Relaxed point defects in BiBO3 (P21/c)

Each is one defect in a periodic cell, named by the atoms that it adds and removes. Nearby atoms may have rearranged, and its site needn't be the most stable one. Unless it was free, the lattice is the bulk crystal's, which may come from another functional.

Be in place of one B atom (B15BeBi16O48, charge +1), loosely relaxed in r2SCAN:
80
Lattice="0 10.1038 0 -3.8853 5.0519 -7.8489 -9.3463 5.0519 7.8688" pbc="T T T"
O -3.102 12.74 -5.072
O -3.186 7.675 -4.969
Bi -6.544 11.33 -4.893
B -3.028 11.382 -4.862
Bi -6.444 6.304 -4.825
B -3.071 6.313 -4.75
O -4.083 10.781 -4.206
O -4.089 5.677 -4.079
O -6.432 9.484 -3.64
O -6.45 14.552 -3.627
B -7.482 8.821 -3.039
Bi -4.013 8.95 -2.972
Bi -4.014 13.778 -2.992
B -7.481 13.886 -3.014
O -7.388 7.452 -2.859
O -7.357 12.517 -2.849
O -8.569 9.527 -2.573
O -1.939 9.559 -2.593
O -2 4.438 -2.539
O -8.584 14.568 -2.519
O -9.932 12.055 -1.339
O -3.343 12.072 -1.33
O -9.954 17.046 -1.336
O -3.478 7.163 -1.245
O -4.729 4.565 -1.108
O -11.217 15.009 -1.06
Bi -1.262 1.331 -0.986
Be -4.411 5.961 -1.025
O -11.091 9.972 -1.044
O -4.409 9.964 -0.987
Bi -7.892 11.391 -0.976
Bi -7.954 16.414 -0.993
Bi -1.077 6.432 -0.868
B -11.011 11.338 -0.869
B -11.071 16.359 -0.904
B -4.373 11.327 -0.804
O -4.892 7.333 -0.606
O -12.12 17.09 -0.36
O -12.07 11.969 -0.257
O -5.427 11.873 -0.106
O -1.164 3.194 0.233
O -7.731 8.15 0.273
O -1.136 8.248 0.301
O -7.785 13.22 0.284
B -2.21 3.832 0.864
B -8.768 8.822 0.882
B -2.161 8.921 0.937
B -8.844 13.872 0.873
O -2.114 5.211 1.027
Bi -11.913 8.88 0.994
Bi -11.979 13.797 1.002
Bi -5.357 13.781 0.986
O -8.774 15.251 1.007
Bi -5.253 8.986 1.096
O -8.666 10.188 1.093
O -2.016 10.278 1.112
O -9.887 8.139 1.332
O -3.269 3.124 1.386
O -3.252 8.248 1.441
O -9.915 13.162 1.375
O -4.705 5.678 2.51
O -11.312 15.694 2.539
O -11.338 10.661 2.6
O -4.665 10.68 2.594
O -5.857 7.741 2.905
Bi -9.267 16.347 2.944
B -5.773 6.366 3.043
Bi -9.245 11.296 2.983
O -5.851 12.726 2.954
B -5.77 11.364 3.098
O -6.816 5.702 3.657
O -6.819 10.675 3.655
O -9.165 14.491 4.164
O -9.194 9.487 4.25
B -10.252 8.819 4.837
B -10.219 13.88 4.808
Bi -6.762 8.825 4.908
Bi -6.74 13.955 4.873
O -10.128 7.441 4.967
O -10.149 12.509 5.026
